Relaxed point defects in SbAsP2In4 (C2)

Each is one defect in a periodic cell, named by the atoms that it adds and removes. Nearby atoms may have rearranged, and its site needn't be the most stable one. Unless it was free, the lattice is the bulk crystal's, which may come from another functional.

In in place of one Sb atom (As6In25P12Sb5, charge -1, atomic moments summing to 0.6 μB), relaxed in r2SCAN+rVV10:
48
Lattice="6.7979 -9.1422 0.0028 -6.7979 -9.1422 -0.0028 5.4664 0 -10.8819" pbc="T T T"
In 5.493 -16.478 -10.782
P 3.355 -15.222 -10.221
P 3.417 -9.2 -10.216
P 3.373 -3.105 -10.211
In 1.43 -10.734 -9.627
In 8.303 -7.731 -9.595
In 1.496 -4.703 -9.639
In -0.663 -9.203 -8.87
Sb 6.143 -12.232 -8.833
Sb 6.141 -6.121 -8.834
In 3.984 -7.773 -8.161
In 4.064 -1.659 -8.181
In 3.972 -13.863 -8.134
As 2.052 -12.21 -7.479
As 8.849 -9.197 -7.461
As 2.064 -6.098 -7.465
In -0.045 -7.514 -6.755
In -0.007 -13.638 -6.658
In 6.776 -10.59 -6.663
P 4.722 -15.232 -6.107
P 4.723 -9.149 -6.118
P 4.722 -3.076 -6.122
In 2.717 -16.716 -5.479
In 2.696 -10.601 -5.488
In 2.721 -4.505 -5.456
P 0.71 -15.259 -4.796
P 0.684 -9.136 -4.848
P 0.701 -3.05 -4.791
In -1.351 -10.595 -4.288
In 5.445 -13.632 -4.248
In 5.462 -7.568 -4.231
As 3.397 -12.17 -3.467
As -3.409 -9.164 -3.465
As 3.388 -6.135 -3.473
In 1.467 -13.841 -2.805
In 1.453 -7.791 -2.795
In 1.452 -1.674 -2.763
Sb -0.684 -12.202 -2.101
Sb -0.691 -6.132 -2.096
Sb 6.147 -9.137 -1.996
In 3.995 -10.78 -1.291
In -2.836 -7.75 -1.294
In 3.954 -4.68 -1.343
P 2.078 -15.246 -0.76
P 2.099 -9.165 -0.72
P 2.082 -3.092 -0.737
In 0.031 -10.476 -0.021
In 0 -4.38 -0.032

In in place of one As atom (As5In25P12Sb6, charge +2), relaxed in r2SCAN+rVV10:
48
Lattice="6.7979 -9.1422 0.0028 -6.7979 -9.1422 -0.0028 5.4664 0 -10.8819" pbc="T T T"
In 5.354 -16.525 -10.839
P 3.323 -15.182 -10.185
P 3.338 -3.085 -10.216
P 3.288 -9.182 -10.08
In 8.274 -7.698 -9.622
In 1.387 -10.818 -9.534
In 1.424 -4.597 -9.53
Sb 6.102 -12.11 -8.792
Sb -0.681 -9.113 -8.802
Sb 6.11 -6.165 -8.815
In 3.981 -13.791 -8.17
In 4.032 -1.702 -8.183
In 3.967 -7.751 -8.055
As 8.906 -9.17 -7.484
As 2.057 -12.203 -7.402
As 2.088 -6.016 -7.429
In 0.046 -13.702 -6.665
In 0.07 -7.476 -6.672
In 6.843 -10.542 -6.592
P 4.844 -15.125 -6.153
P 4.78 -3.118 -6.185
P 4.792 -9.12 -6.089
In 2.84 -16.573 -5.679
In 2.828 -10.601 -5.458
In 2.72 -4.438 -5.384
P 0.88 -9.088 -4.858
P 0.776 -15.306 -4.758
P 0.763 -2.938 -4.675
In -1.144 -10.528 -4.564
In 5.472 -13.567 -4.193
In 5.443 -7.511 -4.233
As 3.376 -12.177 -3.426
In -3.256 -9.183 -3.375
As 3.369 -6.082 -3.43
In 1.382 -13.77 -2.807
In 1.463 -7.78 -2.75
In 1.312 -1.599 -2.502
Sb -0.825 -12.047 -2.138
Sb -0.833 -6.272 -2.134
Sb 5.965 -9.095 -2.009
In 3.874 -10.778 -1.263
In 3.909 -4.625 -1.311
In -3.043 -7.594 -0.947
P 2.02 -9.15 -0.675
P 1.885 -15.106 -0.645
P 1.952 -3.151 -0.605
In -0.086 -10.399 -0.01
In -0.133 -4.488 -0.002

In in place of one As atom (As5In25P12Sb6, charge -2), loosely relaxed in r2SCAN+rVV10:
48
Lattice="6.7979 -9.1422 0.0028 -6.7979 -9.1422 -0.0028 5.4664 0 -10.8819" pbc="T T T"
In 5.45 -4.389 -10.869
P 3.391 -15.264 -10.221
P 3.38 -3.043 -10.209
P 3.421 -9.137 -10.078
In 8.275 -7.737 -9.665
In 1.518 -10.751 -9.582
In 1.479 -4.612 -9.537
Sb 6.139 -12.117 -8.815
Sb -0.646 -9.155 -8.81
Sb 6.155 -6.129 -8.813
In 4.018 -13.822 -8.197
In 3.971 -1.637 -8.153
In 4.043 -7.775 -8.036
As 8.846 -9.109 -7.506
As 2.087 -12.189 -7.437
As 2.084 -6.105 -7.433
In -0.011 -13.597 -6.676
In 6.853 -10.573 -6.599
In 0.009 -7.535 -6.639
P 4.725 -15.228 -6.214
P 4.736 -3.052 -6.18
P 4.81 -9.133 -6.029
In 2.692 -16.636 -5.466
In 2.799 -10.602 -5.429
In 2.735 -4.483 -5.445
P 0.68 -15.151 -4.804
P 0.799 -9.154 -4.815
P 0.656 -3.129 -4.779
In 5.414 -13.711 -4.289
In -1.333 -10.54 -4.333
In 5.493 -7.504 -4.175
As 3.398 -12.231 -3.435
In -3.424 -9.109 -3.432
As 3.4 -6.077 -3.431
In 1.435 -7.726 -2.8
In 1.508 -1.781 -2.76
In 1.466 -13.89 -2.709
Sb -0.668 -12.198 -2.133
Sb 6.147 -9.204 -2.059
Sb -0.718 -6.102 -2.05
In 3.953 -10.745 -1.314
In 3.98 -4.637 -1.284
In -2.869 -7.742 -1.185
P 2.039 -9.151 -0.76
P 2.084 -15.204 -0.6
P 2.061 -3.098 -0.615
In -0.038 -10.449 -0.055
In 0.016 -16.569 -0.013

In in place of one As atom (As5In25P12Sb6, charge +1, atomic moments summing to 0.5 μB), relaxed in r2SCAN+rVV10:
48
Lattice="6.7979 -9.1422 0.0028 -6.7979 -9.1422 -0.0028 5.4664 0 -10.8819" pbc="T T T"
In 5.368 -16.545 -10.867
In 5.333 -4.48 -10.854
P 3.336 -15.209 -10.184
P 3.335 -3.063 -10.201
P 3.29 -9.16 -10.132
In 8.277 -7.714 -9.597
In 1.411 -10.799 -9.548
In 1.419 -4.581 -9.516
Sb 6.108 -12.065 -8.794
Sb -0.68 -9.119 -8.807
Sb 6.108 -6.176 -8.809
In 4.003 -13.777 -8.191
In 4.008 -1.669 -8.158
In 3.963 -7.772 -8.077
As 2.067 -12.193 -7.416
As 8.911 -9.124 -7.426
As 2.072 -6.05 -7.437
In 0.036 -13.679 -6.685
In 0.048 -7.504 -6.651
In 6.847 -10.527 -6.577
P 4.846 -15.106 -6.18
P 4.77 -3.123 -6.199
P 4.768 -9.125 -6.082
In 2.847 -16.515 -5.573
In 2.79 -10.599 -5.436
In 2.73 -4.468 -5.412
P 0.743 -15.241 -4.773
P 0.804 -9.129 -4.824
P 0.765 -2.976 -4.698
In -1.263 -10.571 -4.485
In 5.485 -13.581 -4.212
In 5.456 -7.508 -4.233
As 3.384 -12.196 -3.426
In -3.344 -9.119 -3.425
As 3.374 -6.091 -3.431
In 1.385 -13.779 -2.777
In 1.447 -7.768 -2.758
In 1.412 -1.679 -2.531
Sb -0.79 -12.091 -2.121
Sb 6.041 -9.138 -2.05
Sb -0.813 -6.222 -2.109
In 3.906 -10.765 -1.283
In 3.922 -4.643 -1.3
In -3.058 -7.591 -1.045
P 2.044 -9.14 -0.688
P 1.901 -15.098 -0.62
P 1.965 -3.177 -0.579
In -0.075 -10.388 -0.032

In in place of one As atom (As5In25P12Sb6, charge +3, atomic moments summing to 0.5 μB), relaxed in r2SCAN+rVV10:
48
Lattice="6.7979 -9.1422 0.0028 -6.7979 -9.1422 -0.0028 5.4664 0 -10.8819" pbc="T T T"
In 5.394 -4.444 -10.878
In 5.434 -16.536 -10.84
P 3.378 -15.226 -10.192
P 3.376 -3.078 -10.228
P 3.363 -9.193 -10.105
In 1.455 -10.804 -9.556
In 8.304 -7.707 -9.64
In 1.479 -4.61 -9.537
Sb 6.131 -12.158 -8.799
Sb -0.644 -9.144 -8.815
Sb 6.143 -6.165 -8.83
In 3.99 -13.814 -8.175
In 4.036 -1.682 -8.193
In 4.001 -7.757 -8.064
As 8.893 -9.181 -7.488
As 2.077 -12.208 -7.42
As 2.086 -6.071 -7.448
In 0.045 -13.671 -6.684
In 0.052 -7.509 -6.676
In 6.833 -10.564 -6.612
P 4.742 -3.134 -6.207
P 4.827 -15.17 -6.148
P 4.794 -9.139 -6.09
In 2.781 -16.562 -5.697
In 2.805 -10.597 -5.468
In 2.726 -4.508 -5.413
P 0.761 -15.275 -4.778
P 0.819 -9.118 -4.841
P 0.765 -3.008 -4.734
In -1.13 -10.665 -4.514
In 5.464 -7.518 -4.255
In 5.464 -13.594 -4.219
As 3.403 -12.175 -3.449
In -3.265 -9.132 -3.367
As 3.389 -6.119 -3.444
In 1.438 -13.783 -2.809
In 1.478 -7.798 -2.757
In 1.276 -1.754 -2.564
Sb -0.775 -12.108 -2.108
Sb -0.757 -6.227 -2.122
Sb 6.062 -9.094 -2.038
In 3.937 -10.782 -1.295
In 3.959 -4.689 -1.32
In -2.935 -7.565 -0.946
P 1.955 -15.122 -0.661
P 2.071 -9.167 -0.697
P 2.045 -3.159 -0.621
In -0.015 -10.427 -0.009

In in place of one As atom (As5In25P12Sb6, charge -1, atomic moments summing to 0.6 μB), loosely relaxed in r2SCAN+rVV10:
48
Lattice="6.7979 -9.1422 0.0028 -6.7979 -9.1422 -0.0028 5.4664 0 -10.8819" pbc="T T T"
In 5.407 -4.436 -10.853
P 3.386 -15.262 -10.205
P 3.368 -3.051 -10.206
P 3.364 -9.138 -10.142
In 1.494 -10.775 -9.579
In 8.293 -7.747 -9.623
In 1.456 -4.593 -9.525
Sb 6.136 -12.077 -8.81
Sb -0.648 -9.153 -8.815
Sb 6.144 -6.172 -8.815
In 4.029 -13.801 -8.208
In 3.99 -1.652 -8.153
In 4.009 -7.796 -8.076
As 2.091 -12.195 -7.437
As 8.894 -9.106 -7.438
As 2.081 -6.102 -7.447
In 0.023 -13.645 -6.698
In 6.862 -10.553 -6.583
In 0.033 -7.542 -6.642
P 4.802 -15.167 -6.215
P 4.757 -3.112 -6.213
P 4.787 -9.139 -6.058
In 2.792 -16.546 -5.478
In 2.787 -10.608 -5.429
In 2.742 -4.504 -5.446
P 0.711 -15.179 -4.796
P 0.779 -9.167 -4.806
P 0.719 -3.082 -4.756
In -1.348 -10.591 -4.41
In 5.465 -13.659 -4.266
In 5.494 -7.518 -4.209
As 3.407 -12.227 -3.437
In -3.404 -9.109 -3.435
As 3.402 -6.102 -3.436
In 1.447 -7.754 -2.78
In 1.432 -13.834 -2.738
In 1.533 -1.793 -2.663
Sb -0.716 -12.16 -2.129
Sb 6.153 -9.202 -2.078
Sb -0.732 -6.138 -2.07
In 3.963 -10.757 -1.314
In 3.972 -4.664 -1.29
In -2.96 -7.64 -1.171
P 2.066 -9.157 -0.731
P 2.003 -15.142 -0.604
P 2.037 -3.164 -0.581
In -0.044 -10.421 -0.058
In -0.015 -16.579 -0.015

In in place of one P atom (As6In25P11Sb6, charge +2), relaxed in r2SCAN+rVV10:
48
Lattice="6.7979 -9.1422 0.0028 -6.7979 -9.1422 -0.0028 5.4664 0 -10.8819" pbc="T T T"
In 5.483 -16.498 -10.84
P 3.391 -15.246 -10.154
P 3.451 -9.365 -10.19
P 3.419 -2.941 -10.166
In 1.469 -10.834 -9.561
In 8.31 -7.719 -9.579
In 1.602 -4.613 -9.494
Sb 6.069 -6.204 -8.935
Sb -0.632 -9.157 -8.813
Sb 6.175 -12.245 -8.746
In 3.978 -7.882 -8.18
In 3.989 -13.877 -8.075
In 3.932 -1.514 -8.085
As 1.957 -12.335 -7.385
As 2.169 -6.132 -7.419
As 8.8 -8.997 -7.309
In 6.515 -4.47 -6.865
In 0.099 -7.546 -6.658
In 6.799 -10.55 -6.603
P 4.886 -15.222 -6.098
P 4.638 -9.26 -6.146
P 4.634 -2.995 -6.116
In 2.627 -10.689 -5.439
In 2.69 -4.496 -5.421
In 3.032 -16.694 -5.25
P 0.714 -9.153 -4.757
P 0.738 -3.005 -4.76
In 0.605 -15.294 -4.642
In 5.013 -7.557 -4.343
In 5.556 -13.634 -4.228
In -1.243 -10.683 -4.227
As 3.572 -12.11 -3.422
As 3.162 -6.076 -3.362
As -3.264 -9.257 -3.33
In 1.323 -7.805 -2.674
In 1.49 -1.647 -2.744
In 1.905 -13.848 -2.51
Sb -0.542 -12.443 -2.173
Sb 6.233 -8.962 -2.157
Sb -0.769 -6.103 -2.003
In 4.089 -10.62 -1.298
In 3.978 -4.697 -1.272
In -2.787 -7.828 -1.171
P 2.085 -9.194 -0.668
P 2.085 -3.072 -0.692
P 2.196 -15.311 -0.503
In 0.09 -10.641 -0.022
In -0.026 -4.294 -0.007

In in place of one P atom (As6In25P11Sb6, charge -2), loosely relaxed in r2SCAN+rVV10:
48
Lattice="6.7979 -9.1422 0.0028 -6.7979 -9.1422 -0.0028 5.4664 0 -10.8819" pbc="T T T"
In 5.485 -16.569 -10.844
In 5.461 -10.475 -10.844
P 3.4 -15.268 -10.17
P 3.42 -9.118 -10.18
P 3.408 -3.123 -10.196
In 1.529 -10.732 -9.645
In 8.265 -7.691 -9.579
In 1.562 -4.697 -9.42
Sb 6.165 -12.228 -8.777
Sb -0.635 -9.173 -8.781
Sb 6.147 -6.063 -8.797
In 3.97 -1.671 -8.188
In 3.997 -13.876 -8.107
In 4.072 -7.786 -8.097
As 2.037 -12.199 -7.545
As 8.878 -9.175 -7.495
As 2.171 -6.133 -7.314
In -0.053 -13.515 -6.606
In 6.821 -10.576 -6.626
In 0.083 -7.557 -6.611
P 4.836 -15.262 -6.129
P 4.673 -9.268 -6.109
P 4.66 -2.963 -6.126
In 2.809 -16.734 -5.479
In 2.674 -10.711 -5.467
In 2.763 -4.491 -5.335
P 0.725 -3.032 -4.75
In 0.713 -15.247 -4.713
P 0.719 -9.199 -4.75
In 5.442 -13.602 -4.272
In 5.342 -7.626 -4.274
In -1.326 -10.653 -4.181
As 3.427 -12.16 -3.378
As -3.355 -9.195 -3.415
As 3.338 -6.142 -3.357
In 1.41 -7.794 -2.727
In 1.46 -1.645 -2.729
In 1.61 -13.924 -2.566
Sb -0.73 -6.116 -2.118
Sb -0.592 -12.24 -2.004
Sb 6.103 -9.149 -2.025
In -2.85 -7.724 -1.281
In 4.013 -4.67 -1.268
In 3.999 -10.751 -1.231
P 2.07 -9.163 -0.663
P 2.086 -3.08 -0.701
P 2.14 -15.269 -0.47
In 0.011 -4.426 -0.039

In in place of one P atom (As6In25P11Sb6, charge +1, atomic moments summing to 0.5 μB), relaxed in r2SCAN+rVV10:
48
Lattice="6.7979 -9.1422 0.0028 -6.7979 -9.1422 -0.0028 5.4664 0 -10.8819" pbc="T T T"
In 5.477 -16.519 -10.855
In 5.457 -4.333 -10.867
P 3.389 -15.251 -10.162
P 3.462 -9.285 -10.182
P 3.401 -3.008 -10.153
In 1.49 -10.783 -9.604
In 8.284 -7.694 -9.568
In 1.563 -4.66 -9.51
Sb 6.162 -12.258 -8.756
Sb -0.638 -9.151 -8.812
Sb 6.098 -6.137 -8.833
In 3.974 -13.89 -8.073
In 4.008 -7.845 -8.142
In 3.921 -1.531 -8.117
As 1.99 -12.261 -7.456
As 2.144 -6.139 -7.41
As 8.813 -9.016 -7.339
In 6.575 -4.347 -6.76
In 6.812 -10.562 -6.622
In 0.08 -7.558 -6.638
P 4.849 -15.248 -6.089
P 4.654 -9.273 -6.142
P 4.606 -2.946 -6.113
In 2.647 -10.68 -5.46
In 2.707 -4.508 -5.409
In 2.981 -16.739 -5.228
In 0.627 -15.267 -4.774
P 0.738 -3.02 -4.767
P 0.717 -9.167 -4.747
In 5.161 -7.615 -4.318
In 5.535 -13.632 -4.241
In -1.254 -10.682 -4.198
As 3.559 -12.101 -3.423
As 3.249 -6.118 -3.389
As -3.28 -9.276 -3.309
In 1.37 -7.799 -2.687
In 1.46 -1.663 -2.734
In 1.847 -13.839 -2.602
Sb -0.549 -12.412 -2.127
Sb 6.168 -9.056 -2.095
Sb -0.734 -6.1 -2.024
In 3.977 -4.703 -1.285
In 4.051 -10.675 -1.242
In -2.783 -7.79 -1.195
P 2.085 -3.083 -0.693
P 2.164 -15.304 -0.573
P 2.073 -9.188 -0.65
In 0.062 -10.606 -0.005

In in place of one P atom (As6In25P11Sb6, charge +3, atomic moments summing to 0.5 μB), relaxed in r2SCAN+rVV10:
48
Lattice="6.7979 -9.1422 0.0028 -6.7979 -9.1422 -0.0028 5.4664 0 -10.8819" pbc="T T T"
In 5.426 -10.473 -10.874
In 3.502 -15.232 -10.218
P 3.397 -9.139 -10.187
P 3.38 -3.045 -10.173
In 1.544 -10.763 -9.611
In 1.538 -4.688 -9.589
In 8.02 -7.775 -9.55
Sb 6.184 -12.215 -8.831
Sb -0.629 -9.172 -8.772
Sb 6.037 -6.041 -8.776
In 3.95 -7.776 -8.1
In 3.99 -1.648 -8.138
In 4.104 -13.715 -7.794
As 2.05 -12.175 -7.427
As 8.87 -9.125 -7.445
As 2.034 -6.109 -7.44
In -0.004 -13.605 -6.617
In 6.792 -10.544 -6.632
In 0.02 -7.544 -6.598
P 4.738 -9.148 -6.101
P 4.737 -3.03 -6.107
P 4.771 -15.291 -5.976
In 2.7 -4.446 -5.509
In 2.705 -16.692 -5.414
In 2.737 -10.574 -5.403
P 0.725 -15.221 -4.78
P 0.692 -9.193 -4.761
P 0.707 -3.016 -4.787
In -1.385 -10.585 -4.251
In 5.489 -7.514 -4.269
In 5.479 -13.58 -4.182
As 3.358 -6.156 -3.578
As 3.405 -12.17 -3.428
As -3.409 -9.158 -3.432
In 1.493 -13.844 -2.777
In 1.456 -7.789 -2.781
In 1.427 -1.615 -2.766
Sb 6.053 -9.127 -2.061
Sb -0.608 -6.09 -2.065
Sb -0.686 -12.244 -2.05
In 3.794 -4.559 -1.6
In 3.942 -10.77 -1.25
In -2.72 -7.732 -1.333
P 2.256 -15.206 -0.758
P 2.039 -9.181 -0.718
P 2.026 -3.019 -0.69
In 0.362 -16.647 -0.08
In -0.03 -4.332 0.001

In in place of one P atom (As6In25P11Sb6, charge -1, atomic moments summing to 0.6 μB), loosely relaxed in r2SCAN+rVV10:
48
Lattice="6.7979 -9.1422 0.0028 -6.7979 -9.1422 -0.0028 5.4664 0 -10.8819" pbc="T T T"
In 5.479 -16.543 -10.86
In 5.483 -4.403 -10.871
In 5.481 -10.517 -10.849
P 3.391 -15.261 -10.166
P 3.441 -9.158 -10.181
P 3.404 -3.099 -10.176
In 1.523 -10.735 -9.641
In 8.269 -7.69 -9.564
In 1.539 -4.698 -9.487
Sb 6.154 -12.247 -8.768
Sb -0.635 -9.157 -8.804
Sb 6.147 -6.078 -8.759
In 3.95 -1.617 -8.176
In 3.978 -13.889 -8.083
In 4.049 -7.792 -8.105
As 2.02 -12.207 -7.53
As 8.861 -9.123 -7.436
As 2.139 -6.133 -7.365
In -0.109 -13.451 -6.611
In 6.823 -10.58 -6.631
In 0.072 -7.566 -6.617
P 4.825 -15.272 -6.1
P 4.668 -9.278 -6.133
P 4.625 -2.936 -6.119
In 2.673 -10.697 -5.478
In 2.74 -4.501 -5.37
In 2.872 -16.777 -5.347
In 0.686 -15.268 -4.775
P 0.73 -3.033 -4.756
P 0.722 -9.194 -4.746
In 5.483 -13.625 -4.254
In 5.305 -7.642 -4.303
In -1.296 -10.666 -4.176
As 3.497 -12.12 -3.402
As -3.322 -9.247 -3.351
As 3.324 -6.147 -3.386
In 1.412 -7.802 -2.712
In 1.446 -1.661 -2.722
In 1.686 -13.835 -2.643
Sb -0.707 -6.11 -2.072
Sb -0.59 -12.294 -2.031
Sb 6.112 -9.125 -2.043
In -2.819 -7.733 -1.256
In 3.989 -4.693 -1.281
In 4.015 -10.733 -1.218
P 2.085 -3.085 -0.692
P 2.131 -15.269 -0.574
P 2.071 -9.173 -0.647

Sb in place of one In atom (As6In23P12Sb7, charge -2), loosely relaxed in r2SCAN+rVV10:
48
Lattice="6.7979 -9.1422 0.0028 -6.7979 -9.1422 -0.0028 5.4664 0 -10.8819" pbc="T T T"
In 5.501 -16.558 -10.839
P 3.411 -15.226 -10.201
P 3.393 -3.054 -10.206
P 3.409 -9.169 -10.108
In 1.499 -10.772 -9.592
In 8.329 -7.682 -9.513
In 1.519 -4.673 -9.508
Sb 6.098 -6.081 -8.971
Sb 6.189 -12.119 -8.793
Sb -0.64 -9.179 -8.781
In 4.047 -13.823 -8.167
In 4.057 -7.767 -8.085
In 3.944 -1.631 -8.136
As 2.026 -12.249 -7.468
As 2.147 -6.1 -7.365
As 8.968 -9.031 -7.325
In 6.64 -4.447 -6.778
In 6.877 -10.485 -6.628
In 0.095 -7.56 -6.625
P 4.879 -15.195 -6.19
P 4.701 -9.217 -6.09
P 4.708 -2.963 -6.075
In 2.678 -10.642 -5.474
P 7.275 -6.464 -5.461
In 2.756 -4.468 -5.379
In 2.944 -16.538 -5.173
P 0.755 -2.983 -4.769
P 0.735 -9.144 -4.715
In 5.48 -13.56 -4.323
In 5.345 -7.517 -4.279
In -1.246 -10.702 -4.062
As 3.344 -12.261 -3.488
As 3.384 -6.037 -3.356
Sb 1.793 -14.574 -3.257
As -3.292 -9.221 -3.327
In 1.464 -7.722 -2.697
In 1.473 -1.621 -2.735
Sb -0.756 -6.107 -2.165
Sb -0.303 -12.4 -2.062
Sb 6.088 -9.123 -2.077
In -2.673 -13.673 -1.286
In 3.9 -10.774 -1.31
In -2.841 -7.725 -1.163
P 2.102 -3.051 -0.707
P 2.112 -15.242 -0.576
P 2.072 -9.115 -0.631
In -0.049 -10.48 -0.079
In -0.026 -4.362 -0.147

Sb in place of one In atom (As6In23P12Sb7, charge -4), loosely relaxed in r2SCAN+rVV10:
48
Lattice="6.7979 -9.1422 0.0028 -6.7979 -9.1422 -0.0028 5.4664 0 -10.8819" pbc="T T T"
In 5.452 -4.372 -10.798
P 3.198 -15.269 -10.413
P 3.36 -9.238 -10.201
P 3.339 -3.06 -10.185
In 1.256 -10.605 -9.556
In 8.27 -7.859 -9.621
In 1.396 -4.662 -9.576
Sb 5.87 -12.401 -8.798
Sb 6.243 -6.106 -8.758
Sb -0.858 -8.938 -8.632
In 3.565 -14.066 -8.163
In 4.144 -7.847 -8.204
In 3.83 -1.623 -8.107
As 1.886 -12.123 -7.463
As 2.299 -6.105 -7.547
As 8.678 -9.19 -7.401
In 6.682 -10.719 -6.699
In -0.038 -13.675 -6.466
In 0.292 -7.461 -6.487
Sb 3.644 -16.162 -6.333
P 5.748 -14.537 -6.253
P 4.704 -9.185 -6.094
P 4.693 -3.014 -6.112
In 2.649 -4.449 -5.474
In 2.734 -10.666 -5.426
P 0.999 -15.443 -4.952
P 0.701 -9.234 -4.718
P 0.781 -2.886 -4.662
In 5.513 -7.38 -4.355
In -1.533 -10.486 -4.215
In -1.17 -4.426 -4.011
As -3.507 -8.864 -3.616
As 3.286 -6.103 -3.52
As 3.403 -12.253 -3.4
In 1.438 -13.999 -2.901
In 1.39 -7.758 -2.756
In 1.591 -1.469 -2.709
Sb -0.702 -12.265 -2.198
Sb 6.081 -9.092 -2.125
Sb -0.756 -6.175 -1.898
In 3.83 -4.616 -1.428
In 3.964 -10.748 -1.305
In -2.952 -7.826 -1.281
P 1.997 -9.214 -0.753
P 2.011 -15.246 -0.697
P 2.001 -2.998 -0.668
In -0.104 -16.509 -0.007
In -0.03 -10.613 -0.025

Sb in place of one In atom (As6In23P12Sb7, charge -6), loosely relaxed in r2SCAN+rVV10:
48
Lattice="6.7979 -9.1422 0.0028 -6.7979 -9.1422 -0.0028 5.4664 0 -10.8819" pbc="T T T"
P 3.441 -3.049 -10.27
P 3.437 -15.241 -10.188
P 3.453 -9.171 -10.157
In 1.576 -10.803 -9.581
In 1.549 -4.633 -9.573
In 8.655 -8.132 -9.517
Sb 6.369 -6.28 -8.972
Sb -0.639 -9.181 -8.901
Sb 6.229 -12.093 -8.742
In 3.75 -1.443 -8.247
In 4.103 -13.862 -8.103
In 4.185 -7.811 -8.139
As 2.23 -6.138 -7.474
As 2.001 -12.309 -7.449
As 9.065 -8.862 -6.838
In 6.531 -4.547 -6.797
In 0.123 -7.572 -6.735
In 7.027 -10.518 -6.523
P 4.62 -2.927 -6.311
P 4.899 -15.289 -6.157
P 4.728 -9.292 -6.118
In 2.626 -10.658 -5.466
In 2.794 -4.51 -5.457
Sb 2.202 -15.334 -5.183
P 0.56 -9.254 -4.846
P 0.823 -3.057 -4.68
P -0.294 -14.743 -4.512
In 5.555 -13.649 -4.327
As -3.793 -8.689 -4.285
In -1.761 -10.578 -4.196
In 5.197 -7.695 -4.207
As 3.573 -12.073 -3.455
As 3.189 -6.169 -3.386
In 1.188 -7.804 -2.833
In 1.986 -1.571 -2.812
In 1.788 -13.936 -2.747
Sb -0.501 -12.251 -2.172
Sb 6.324 -9.176 -2.1
Sb -0.955 -6.192 -2.083
In -3.073 -8.178 -1.526
In 4.052 -10.62 -1.324
In 4.08 -4.67 -1.333
P 2.053 -9.11 -0.821
P 2.128 -3.105 -0.706
P 2.223 -15.297 -0.626
In 0.062 -16.486 -0.053
In 0.024 -10.493 -0.071
In 0.017 -4.486 -0.076

Sb in place of one In atom (As6In23P12Sb7, charge +1, atomic moments summing to 0.5 μB), relaxed in r2SCAN+rVV10:
48
Lattice="6.7979 -9.1422 0.0028 -6.7979 -9.1422 -0.0028 5.4664 0 -10.8819" pbc="T T T"
P 3.258 -15.209 -10.164
P 3.404 -9.13 -10.198
P 3.38 -3.051 -10.216
In 1.536 -10.758 -9.647
In 8.204 -7.727 -9.59
In 1.498 -4.648 -9.589
Sb 6.138 -12.185 -8.828
Sb -0.647 -9.186 -8.807
Sb 6.113 -6.063 -8.811
In 3.937 -1.667 -8.151
In 3.98 -13.811 -8.127
In 3.998 -7.742 -8.128
As 2.05 -12.146 -7.46
As 8.843 -9.125 -7.452
As 2.064 -6.082 -7.457
In 0.001 -13.592 -6.654
In -0.007 -7.479 -6.657
In 6.794 -10.567 -6.648
P 4.727 -15.203 -6.129
P 4.751 -9.116 -6.107
P 4.734 -3.017 -6.137
In 2.725 -16.664 -5.463
In 2.724 -10.55 -5.463
In 2.725 -4.471 -5.461
P 0.725 -15.202 -4.796
P 0.697 -9.117 -4.816
P 0.712 -3.021 -4.787
In 5.446 -13.596 -4.268
In -1.35 -10.564 -4.276
In 5.459 -7.478 -4.269
As 3.398 -12.145 -3.463
As -3.4 -9.124 -3.47
As 3.387 -6.082 -3.466
In 1.47 -13.81 -2.795
In 1.454 -7.742 -2.797
In 1.51 -1.669 -2.773
Sb -0.692 -12.184 -2.097
Sb 6.098 -9.184 -2.117
Sb -0.666 -6.067 -2.11
In 3.914 -10.756 -1.276
In -2.758 -7.73 -1.331
In 3.952 -4.652 -1.331
P 2.192 -15.207 -0.756
P 2.046 -9.129 -0.725
P 2.071 -3.052 -0.708
Sb -0.009 -16.494 -0.02
In -0.008 -10.458 -0.023
In -0.008 -4.355 -0.022

Sb in place of one In atom (As6In23P12Sb7, charge -1, atomic moments summing to 0.5 μB), relaxed in r2SCAN+rVV10:
48
Lattice="6.7979 -9.1422 0.0028 -6.7979 -9.1422 -0.0028 5.4664 0 -10.8819" pbc="T T T"
In 5.45 -16.575 -10.833
P 3.382 -15.236 -10.197
P 3.451 -9.255 -10.191
P 3.402 -3.056 -10.21
In 1.49 -10.771 -9.601
In 8.276 -7.685 -9.586
In 1.529 -4.647 -9.481
Sb 6.108 -6.074 -8.887
Sb 6.152 -12.182 -8.787
Sb -0.645 -9.165 -8.774
In 4.028 -7.788 -8.176
In 4.003 -13.855 -8.139
In 4.002 -1.676 -8.138
As 2.039 -12.212 -7.457
As 8.891 -9.139 -7.466
As 2.114 -6.139 -7.392
In -0.077 -13.607 -6.708
In 6.825 -10.545 -6.636
In -0.008 -7.506 -6.615
P 4.737 -15.199 -6.107
P 4.738 -9.141 -6.133
P 4.723 -3.01 -6.085
In 2.693 -10.542 -5.51
In 2.746 -16.697 -5.427
In 2.765 -4.515 -5.414
P 0.594 -15.339 -4.997
P 0.699 -9.12 -4.761
P 0.768 -3.02 -4.794
In 5.466 -13.539 -4.273
In 5.372 -7.536 -4.255
In -1.292 -10.65 -4.127
As 3.446 -12.047 -3.478
As -3.354 -9.147 -3.407
As 3.375 -6.077 -3.379
Sb 2.083 -14.392 -2.995
In 1.503 -1.649 -2.762
In 1.44 -7.741 -2.734
Sb -0.35 -12.447 -2.189
Sb 6.145 -9.124 -2.078
Sb -0.741 -6.096 -2.12
In -2.693 -13.722 -1.309
In 3.973 -10.69 -1.262
In -2.828 -7.751 -1.196
P 2.047 -9.134 -0.672
P 2.115 -3.056 -0.716
P 2.115 -15.315 -0.475
In 0.009 -10.602 -0.123
In 0.008 -4.361 -0.096
